Relaxed surfaces of Ti2Cu2P3 (R-3m)

Miller indices refer to the conventional cell with roughly a = 3.6 Å, c = 26.7 Å. A slab's termination, or an adsorbate's site, needn't be the most stable one. Unless it was free, the lattice is the bulk crystal's, which may come from another functional.

A (0001) slab (2 Cu, 3 P and 2 Ti atoms), relaxed in r2SCAN:
7
Lattice="3.6363 0 0 -1.8181 3.1491 0 0 0 22.0851" pbc="T T F"
Cu 0 0 7.724
P 1.818 1.05 8.128
Ti 0 2.099 9.676
P 0 0 11.043
Ti 1.818 1.05 12.409
P 0 2.099 13.957
Cu 0 0 14.362

A (0001) slab with H2O added as an adsorbate (6 Cu, 2 H, 1 O, 9 P and 6 Ti atoms), relaxed in r2SCAN with the first 12 atoms held:
24
Lattice="0 6.2982 0 -5.4544 3.1491 0 0 0 22.0851" pbc="T T F"
Cu 0 0 6.474
Cu -1.818 3.149 6.474
Cu -3.636 6.298 6.474
P -1.818 1.05 6.878
P -3.636 4.199 6.878
P 0 4.199 6.878
Ti -3.636 2.099 8.426
Ti 0 2.099 8.426
Ti -1.818 5.248 8.426
P 0 0 9.793
P -1.818 3.149 9.793
P -3.636 6.298 9.793
Ti -1.769 1.022 11.157
Ti -3.684 4.17 11.16
Ti -5.454 7.404 11.16
P 0 2.037 12.708
P -3.696 2.135 12.735
P -1.765 5.28 12.705
Cu -1.818 3.149 12.932
Cu -3.636 6.3 12.929
Cu -5.448 9.442 13.549
H -0.714 1.287 15.603
H -1.475 6.259 15.594
O -0.583 6.629 15.638

A (0001) slab with NH3 added as an adsorbate (6 Cu, 3 H, 1 N, 9 P and 6 Ti atoms), relaxed in r2SCAN with the first 12 atoms held:
25
Lattice="0 6.2982 0 -5.4544 3.1491 0 0 0 22.0851" pbc="T T F"
Cu 0 0 6.474
Cu -1.818 3.149 6.474
Cu -3.636 6.298 6.474
P -1.818 1.05 6.878
P -3.636 4.199 6.878
P 0 4.199 6.878
Ti -3.636 2.099 8.426
Ti 0 2.099 8.426
Ti -1.818 5.248 8.426
P 0 0 9.793
P -1.818 3.149 9.793
P -3.636 6.298 9.793
Ti -1.826 1.105 11.164
Ti -3.585 4.178 11.164
Ti -0.044 4.165 11.164
P -3.591 2.122 12.71
P -0.042 2.127 12.71
P -1.821 5.198 12.71
Cu 0 0 12.937
Cu -3.636 6.298 12.993
Cu -1.818 3.149 13.518
N -1.818 3.149 15.59
H -1.889 2.201 15.939
H -0.962 3.562 15.939
H -2.604 3.684 15.939

A (0001) slab (6 Cu, 9 P and 6 Ti atoms), relaxed in r2SCAN with the first 12 atoms held:
21
Lattice="0 6.2982 0 -5.4544 3.1491 0 0 0 22.0851" pbc="T T F"
Cu 0 0 6.474
Cu -1.818 3.149 6.474
Cu -3.636 6.298 6.474
P -1.818 1.05 6.878
P -3.636 4.199 6.878
P 0 4.199 6.878
Ti -3.636 2.099 8.426
Ti 0 2.099 8.426
Ti -1.818 5.248 8.426
P 0 0 9.793
P -1.818 3.149 9.793
P -3.636 6.298 9.793
Ti -1.818 1.052 11.159
Ti -3.634 4.198 11.159
Ti -0.002 4.198 11.159
P -3.634 2.1 12.711
P -0.002 2.1 12.711
P -1.818 5.246 12.711
Cu 0 0 13.096
Cu -1.818 3.149 13.116
Cu -3.636 6.298 13.096
